Relaxed crystal structures

Cs2Co2O5 (Cmc21), relaxed in r2SCAN+U:
{"group": "Cmc2_1", "cell": {"a": 8.423, "b": 14.316, "c": 5.768}, "sites": [["Cs", "4a", 0, 0.1473, 0], ["Cs", "4a", 0, 0.3349, 0.4938], ["Co", "8b", 0.2126, 0.4369, 0.986], ["O", "4a", 0, 0.4398, 0.988], ["O", "8b", 0.2195, 0.008, 0.7478], ["O", "8b", 0.2235, 0.1757, 0.4596]]}

Rb2Co2O5 (Cmc21), relaxed in r2SCAN+U:
{"group": "Cmc2_1", "cell": {"a": 8.294, "b": 13.321, "c": 5.668}, "sites": [["Rb", "4a", 0, 0.1636, -0.0005], ["Rb", "4a", 0, 0.3408, 0.5], ["Co", "8b", 0.2167, 0.4324, 0.9883], ["O", "4a", 0, 0.4255, 0.9889], ["O", "8b", 0.2252, 0.0287, 0.7797], ["O", "8b", 0.2115, 0.1822, 0.4067]]}
